Relaxed structures from a DFT study of Ru(EtCp)2 adsorbed on β-Si3N4(0001) with 6.0 OH and 6.0 NH per nm²

They can include metastable forms and reference structures, such as a clean host or a free molecule. Learned potentials proposed many of the starting structures, and made any amorphous part.

A slab (C14H54N60O9RuSi45), relaxed in r2SCAN+rVV10 with the first 60 atoms held:
183
Lattice="13.1581 0 0 -6.5791 11.3953 0 0 0 32" pbc="T T F"
H 10.907 0.976 5
H 6.859 1.361 5
H 1.971 1.461 5
H 4.328 4.775 5
H 0.28 5.159 5
H 8.55 5.26 5
H -2.251 8.573 5
H 6.859 8.957 5
H 1.971 9.058 5
H 4.546 1.866 5.36
H -0.657 2.727 5.36
H 9.268 3.005 5.359
H -2.033 5.664 5.36
H 5.922 6.525 5.36
H 2.689 6.803 5.359
H 4.546 9.463 5.36
H -0.657 10.323 5.36
H -3.89 10.602 5.359
N 8.772 0 6.197
Si 10.487 0.212 6.197
Si 7.731 1.379 6.197
Si 1.52 2.207 6.197
N -0.203 2.392 6.197
N 4.609 2.426 6.197
N 8.752 2.779 6.197
N 2.193 3.798 6.197
Si 3.908 4.011 6.197
Si 1.152 5.177 6.197
Si 8.099 6.006 6.197
N -1.97 6.225 6.197
N 6.376 6.191 6.197
N 2.173 6.577 6.197
N -4.386 7.597 6.197
Si -2.672 7.809 6.197
Si 7.731 8.975 6.197
Si 1.52 9.804 6.197
N -0.203 9.989 6.197
N 4.609 10.023 6.197
N -4.406 10.375 6.197
N 4.386 0 7.649
N 10.985 1.02 7.649
N 1.97 1.372 7.649
N 6.782 1.406 7.649
Si 5.059 1.591 7.649
Si -1.152 2.42 7.649
Si 9.251 3.586 7.649
N -2.193 3.799 7.649
N 4.406 4.818 7.649
N 0.203 5.205 7.649
N 8.549 5.171 7.649
Si -1.52 5.389 7.649
Si 5.427 6.218 7.649
Si 2.672 7.384 7.649
N 4.386 7.597 7.649
N -2.173 8.617 7.649
N 1.97 8.969 7.649
N 6.782 9.003 7.649
Si 5.059 9.188 7.649
Si -1.152 10.017 7.649
Si -3.908 11.183 7.649
Si 10.492 0.2 9.101
Si 7.739 1.384 9.095
Si 1.5 2.211 9.098
N -0.225 2.4 9.103
N 4.613 2.409 9.1
N 8.757 2.793 9.101
N 2.193 3.799 9.123
Si 3.914 3.996 9.098
Si 1.159 5.189 9.099
Si 8.09 6.01 9.102
N -1.966 6.209 9.098
N 6.362 6.194 9.104
N 2.19 6.585 9.099
N -4.386 7.602 9.118
Si -2.665 7.797 9.097
Si 7.74 8.991 9.094
Si 1.506 9.804 9.098
N -0.22 9.987 9.099
N 4.611 10.004 9.098
N -4.394 10.391 9.1
N 2.195 11.392 9.115
N 1.94 1.379 10.55
N 6.791 1.382 10.533
N 0.217 5.227 10.55
N -2.167 8.595 10.548
N 1.945 8.964 10.546
N 6.796 9.032 10.542
N 10.993 0.994 10.553
Si 5.082 1.582 10.56
Si -1.176 2.409 10.568
Si 9.227 3.6 10.572
N 4.42 4.792 10.55
N 8.539 5.192 10.56
Si -1.507 5.384 10.562
Si 5.422 6.2 10.569
Si 2.67 7.397 10.562
Si 5.073 9.187 10.562
Si -1.162 10.002 10.563
Si -3.912 11.208 10.56
N 10.954 3.801 10.663
N 4.392 7.593 10.668
N -2.194 11.393 10.662
N 8.689 2.721 11.927
Si 10.46 0.234 12.026
Si 7.721 1.334 12.004
Si 1.529 2.217 12.018
N -0.172 2.423 11.969
N 4.57 2.443 11.964
Si 3.889 4.015 12.012
Si 1.149 5.156 12.016
Si 8.127 6.02 12.024
N -2.013 6.249 11.968
N 6.416 6.216 11.993
N 2.183 6.526 11.967
Si -2.692 7.825 12.013
Si 7.731 8.977 12
Si 1.536 9.799 12.016
N -0.17 9.995 11.973
N 4.562 10.043 11.968
N -4.397 10.344 11.968
N -4.395 7.617 12.143
N 2.189 11.376 12.136
N 2.191 3.796 12.152
H 4.118 1.817 12.63
H -0.488 3.121 12.642
H -2.483 5.625 12.624
H 2.954 6.429 12.628
H 6.117 6.964 12.621
H 4.081 9.422 12.62
H -3.625 10.243 12.627
H -0.462 10.721 12.629
H 9.114 3.031 12.792
H 1.863 0.434 13.239
H 5.258 5.247 13.185
H -0.567 5.763 13.22
H 1.878 8.015 13.236
H -1.32 9.001 13.245
H 5.981 9.58 13.15
O 10.935 1.058 13.347
O 6.739 1.229 13.306
O 2.047 1.384 13.323
H 11.848 1.375 13.269
H 6.048 1.906 13.314
O 4.355 4.898 13.306
O 0.167 5.133 13.32
O 8.732 5.153 13.267
O -2.235 8.683 13.326
O 2.061 8.965 13.319
O 6.73 8.967 13.289
H 8.445 5.321 14.191
H 6.626 3.8 14.297
H 7.432 7.554 14.918
H 9.138 3.097 15.035
H 4.17 2.333 15.092
H 4.888 6.75 15.207
C 6.965 3.622 15.306
H 5.198 8.488 15.252
H -3.213 6.849 15.595
C 8.295 3.254 15.689
C 4.776 7.653 15.812
H 4.389 4.699 15.853
C 7.753 7.21 15.889
H 3.71 7.843 15.943
C 3.905 2.623 16.111
H 2.826 2.788 16.13
C 9.088 6.846 16.253
C 6.145 3.669 16.479
C 4.667 3.884 16.523
Ru 7.755 5.147 16.645
H 4.141 1.783 16.768
C 8.308 3.085 17.104
C 6.924 7.134 17.053
C 5.474 7.497 17.157
H 4.378 4.183 17.535
C 6.989 3.338 17.586
C 9.095 6.543 17.647
H 9.164 2.808 17.7
H 5.392 8.439 17.713
H 4.961 6.744 17.762
C 7.764 6.718 18.137
H -3.206 6.239 18.227
H 6.67 3.296 18.617
H 7.44 6.565 19.155

A slab (C14H54N60O9RuSi45), relaxed in r2SCAN+rVV10 with the first 60 atoms held:
183
Lattice="13.1581 0 0 -6.5791 11.3953 0 0 0 32" pbc="T T F"
H 10.907 0.976 5
H 6.859 1.361 5
H 1.971 1.461 5
H 4.328 4.775 5
H 0.28 5.159 5
H 8.55 5.26 5
H -2.251 8.573 5
H 6.859 8.957 5
H 1.971 9.058 5
H 4.546 1.866 5.36
H -0.657 2.727 5.36
H 9.268 3.005 5.359
H -2.033 5.664 5.36
H 5.922 6.525 5.36
H 2.689 6.803 5.359
H 4.546 9.463 5.36
H -0.657 10.323 5.36
H -3.89 10.602 5.359
N 8.772 0 6.197
Si 10.487 0.212 6.197
Si 7.731 1.379 6.197
Si 1.52 2.207 6.197
N -0.203 2.392 6.197
N 4.609 2.426 6.197
N 8.752 2.779 6.197
N 2.193 3.798 6.197
Si 3.908 4.011 6.197
Si 1.152 5.177 6.197
Si 8.099 6.006 6.197
N -1.97 6.225 6.197
N 6.376 6.191 6.197
N 2.173 6.577 6.197
N -4.386 7.597 6.197
Si -2.672 7.809 6.197
Si 7.731 8.975 6.197
Si 1.52 9.804 6.197
N -0.203 9.989 6.197
N 4.609 10.023 6.197
N -4.406 10.375 6.197
N 4.386 0 7.649
N 10.985 1.02 7.649
N 1.97 1.372 7.649
N 6.782 1.406 7.649
Si 5.059 1.591 7.649
Si -1.152 2.42 7.649
Si 9.251 3.586 7.649
N -2.193 3.799 7.649
N 4.406 4.818 7.649
N 0.203 5.205 7.649
N 8.549 5.171 7.649
Si -1.52 5.389 7.649
Si 5.427 6.218 7.649
Si 2.672 7.384 7.649
N 4.386 7.597 7.649
N -2.173 8.617 7.649
N 1.97 8.969 7.649
N 6.782 9.003 7.649
Si 5.059 9.188 7.649
Si -1.152 10.017 7.649
Si -3.908 11.183 7.649
N 8.773 0.004 9.118
Si 10.492 0.2 9.099
Si 7.738 1.392 9.102
Si 1.505 2.209 9.098
N -0.22 2.401 9.099
N 4.614 2.405 9.103
N 8.767 2.791 9.099
N 2.193 3.798 9.121
Si 3.915 3.993 9.099
Si 1.161 5.189 9.098
Si 8.082 6.005 9.098
N -1.966 6.21 9.1
N 6.357 6.191 9.101
N 2.186 6.589 9.1
N 8.768 7.595 9.12
Si -2.669 7.797 9.099
Si 7.739 8.986 9.095
Si 1.509 9.808 9.097
N -0.219 9.989 9.1
N 4.615 10.007 9.098
N -4.397 10.388 9.098
N 11.004 0.994 10.549
N 0.22 5.228 10.55
N 8.521 5.171 10.549
N 1.98 8.986 10.54
N 6.795 9.019 10.543
N 1.939 1.375 10.551
N 6.801 1.428 10.555
Si 5.081 1.579 10.57
Si -1.163 2.409 10.562
Si 9.245 3.599 10.564
N 4.414 4.789 10.551
Si -1.5 5.391 10.564
Si 5.412 6.197 10.563
Si 2.667 7.407 10.56
N -2.185 8.598 10.552
Si 5.074 9.181 10.559
Si -1.161 9.996 10.566
Si -3.916 11.2 10.56
N -2.192 3.802 10.664
N 4.389 7.592 10.663
N -2.198 11.39 10.662
N -0.136 9.994 11.918
Si 10.479 0.223 12.018
Si 7.727 1.347 12.029
Si 1.536 2.218 12.017
N -0.167 2.426 11.97
N 4.568 2.443 11.97
N 8.762 2.727 11.966
Si 3.891 4.016 12.018
Si 1.154 5.161 12.014
Si 8.109 6.007 12.012
N -2.015 6.248 11.971
N 6.407 6.208 11.972
N 2.178 6.536 11.966
Si -2.692 7.825 12.015
Si 7.722 8.951 12.006
Si 1.542 9.817 12.009
N 4.574 10.036 11.973
N -4.416 10.33 11.965
N 8.787 0 12.146
N 2.192 3.799 12.148
N 8.762 7.589 12.154
H 9.533 2.633 12.627
H -0.469 3.146 12.626
H -2.476 5.619 12.627
H 2.946 6.45 12.632
H 6.103 6.925 12.63
H 4.08 9.418 12.618
H -3.64 10.239 12.62
H 4.136 1.823 12.654
H -0.607 10.226 12.784
H 11.864 1.412 13.22
H 8.457 4.226 13.235
H 5.263 5.192 13.249
H 1.843 8.042 13.245
H 5.982 9.536 13.177
H 1.852 0.44 13.265
O 10.953 1.087 13.32
O 2.046 1.39 13.331
H 6.063 1.982 13.313
O 4.346 4.884 13.324
O 0.175 5.123 13.322
O 8.633 5.179 13.322
H -0.543 5.773 13.261
O -2.186 8.748 13.255
O 6.728 8.92 13.302
O 2.052 8.987 13.324
O 6.793 1.35 13.358
H -2.355 11.292 14.032
H -2.599 8.736 14.142
H -4.236 7.608 14.872
H -2.538 5.912 14.993
H -0.455 9.604 14.982
C -2.066 11.171 15.064
H -1.239 7.062 15.362
H 7.383 9.676 15.582
C -1.061 10.284 15.563
C -1.799 6.205 15.744
C -4.216 8.099 15.835
H -1.105 5.373 15.867
H 3.229 1.276 16.106
C 4.002 0.525 16.162
C -5.067 9.179 16.224
Ru -2.984 9.801 16.506
C -3.44 7.698 16.973
C -0.942 10.478 16.971
C -2.484 6.55 17.059
C 4.689 0.093 17.338
H -3.031 5.67 17.42
H 0.3 8.825 17.409
C -4.83 9.449 17.602
H -1.734 6.775 17.824
C 0.075 9.806 17.838
H 1.008 10.381 17.776
C -3.832 8.537 18.061
H -5.314 10.211 18.193
H 4.514 0.462 18.337
H -3.44 8.482 19.066
C -0.326 9.655 19.299
H -1.246 9.076 19.388
H -0.495 10.626 19.769
H 0.456 9.146 19.863

A slab (C14H54N60O9RuSi45), relaxed in r2SCAN+rVV10 with the first 60 atoms held:
183
Lattice="13.1581 0 0 -6.5791 11.3953 0 0 0 32" pbc="T T F"
H 10.907 0.976 5
H 6.859 1.361 5
H 1.971 1.461 5
H 4.328 4.775 5
H 0.28 5.159 5
H 8.55 5.26 5
H -2.251 8.573 5
H 6.859 8.957 5
H 1.971 9.058 5
H 4.546 1.866 5.36
H -0.657 2.727 5.36
H 9.268 3.005 5.359
H -2.033 5.664 5.36
H 5.922 6.525 5.36
H 2.689 6.803 5.359
H 4.546 9.463 5.36
H -0.657 10.323 5.36
H -3.89 10.602 5.359
N 8.772 0 6.197
Si 10.487 0.212 6.197
Si 7.731 1.379 6.197
Si 1.52 2.207 6.197
N -0.203 2.392 6.197
N 4.609 2.426 6.197
N 8.752 2.779 6.197
N 2.193 3.798 6.197
Si 3.908 4.011 6.197
Si 1.152 5.177 6.197
Si 8.099 6.006 6.197
N -1.97 6.225 6.197
N 6.376 6.191 6.197
N 2.173 6.577 6.197
N -4.386 7.597 6.197
Si -2.672 7.809 6.197
Si 7.731 8.975 6.197
Si 1.52 9.804 6.197
N -0.203 9.989 6.197
N 4.609 10.023 6.197
N -4.406 10.375 6.197
N 4.386 0 7.649
N 10.985 1.02 7.649
N 1.97 1.372 7.649
N 6.782 1.406 7.649
Si 5.059 1.591 7.649
Si -1.152 2.42 7.649
Si 9.251 3.586 7.649
N -2.193 3.799 7.649
N 4.406 4.818 7.649
N 0.203 5.205 7.649
N 8.549 5.171 7.649
Si -1.52 5.389 7.649
Si 5.427 6.218 7.649
Si 2.672 7.384 7.649
N 4.386 7.597 7.649
N -2.173 8.617 7.649
N 1.97 8.969 7.649
N 6.782 9.003 7.649
Si 5.059 9.188 7.649
Si -1.152 10.017 7.649
Si -3.908 11.183 7.649
N 8.773 0 9.12
Si 10.493 0.199 9.098
Si 7.741 1.39 9.097
Si 1.51 2.214 9.096
N -0.218 2.395 9.103
N 4.615 2.414 9.096
N 8.771 2.788 9.1
N 2.193 3.804 9.117
Si 3.913 4 9.097
Si 1.159 5.192 9.098
Si 8.085 6.005 9.099
N -1.966 6.205 9.1
N 6.359 6.192 9.099
N 2.184 6.592 9.101
N -4.383 7.593 9.118
Si -2.664 7.796 9.102
Si 7.738 8.98 9.095
Si 1.501 9.807 9.098
N -0.224 9.995 9.103
N 4.612 10.005 9.1
N -4.399 10.387 9.099
N 1.968 1.395 10.543
N 6.799 1.428 10.546
N 4.413 4.801 10.546
N 0.217 5.23 10.55
N 8.524 5.167 10.549
N 6.788 8.976 10.534
N 11 0.992 10.552
Si 5.077 1.589 10.558
Si -1.153 2.398 10.573
Si 9.25 3.598 10.564
Si -1.505 5.387 10.566
Si 5.415 6.208 10.562
Si 2.66 7.406 10.564
N -2.166 8.592 10.555
N 1.938 8.975 10.551
Si 5.078 9.179 10.56
Si -1.175 10.006 10.568
Si -3.923 11.199 10.565
N 4.381 0.007 10.658
N -2.185 3.792 10.674
N 4.379 7.596 10.667
N -4.456 10.316 11.916
Si 10.465 0.22 12.014
Si 7.727 1.357 12.014
Si 1.561 2.222 12.004
N -0.149 2.403 11.987
N 4.58 2.456 11.964
N 8.758 2.729 11.97
Si 3.894 4.028 12.01
Si 1.148 5.168 12.013
Si 8.115 6.004 12.017
N -2.018 6.246 11.968
N 6.408 6.206 11.973
N 2.17 6.545 11.977
Si -2.697 7.832 12.029
Si 7.726 8.941 12.002
Si 1.527 9.815 12.017
N -0.175 10.016 11.974
N 4.572 10.04 11.973
N 2.193 3.816 12.139
N 8.766 7.583 12.149
N 2.189 11.393 12.139
H 4.094 1.827 12.605
H 9.528 2.63 12.631
H -0.457 3.132 12.631
H -2.488 5.625 12.627
H 2.946 6.445 12.632
H 6.113 6.93 12.628
H 4.091 9.418 12.624
H -0.485 10.722 12.642
H -4.105 10.679 12.794
O 2.209 1.329 13.199
H 6.013 1.95 13.235
H 8.449 4.219 13.238
H 5.266 5.203 13.237
H -0.574 5.744 13.233
H 1.872 8.037 13.242
H 6.002 9.528 13.204
O 10.89 1.098 13.323
O 6.747 1.319 13.319
H 11.813 1.395 13.297
O 4.351 4.885 13.325
O 0.165 5.117 13.319
O 8.631 5.169 13.323
O 6.741 8.904 13.309
H -1.302 8.971 13.262
O 2.057 8.988 13.323
O -2.212 8.649 13.353
H 2.075 1.464 14.16
H 0.2 0.106 14.362
H -2.647 11.14 14.526
H 0.344 2.736 15.096
H 4.1 2.392 15.163
H 4.718 9.717 15.282
C 0.213 0.496 15.37
C 3.878 0.177 15.515
C 3.97 1.566 15.848
C 0.303 1.875 15.751
H 7.114 9.127 15.844
H -3.518 8.943 16.004
H 4.842 8.216 16.209
C 5.005 9.294 16.248
Ru 2.038 0.796 16.524
H -1.881 8.933 16.599
C 6.466 9.617 16.574
C 6.712 11.09 16.55
C -2.835 10.817 16.722
C -2.884 9.324 16.809
H 4.331 9.717 16.995
C 0.291 1.929 17.178
C 3.889 1.678 17.268
H 6.723 9.217 17.557
C 0.188 0.591 17.665
C 3.748 0.362 17.803
H 3.931 2.595 17.835
H 0.345 2.825 17.776
H -3.463 7.716 18.138
C -3.358 8.801 18.158
H -4.324 9.233 18.424
H 0.155 0.297 18.703
H 3.654 0.117 18.85
H -2.65 9.052 18.951
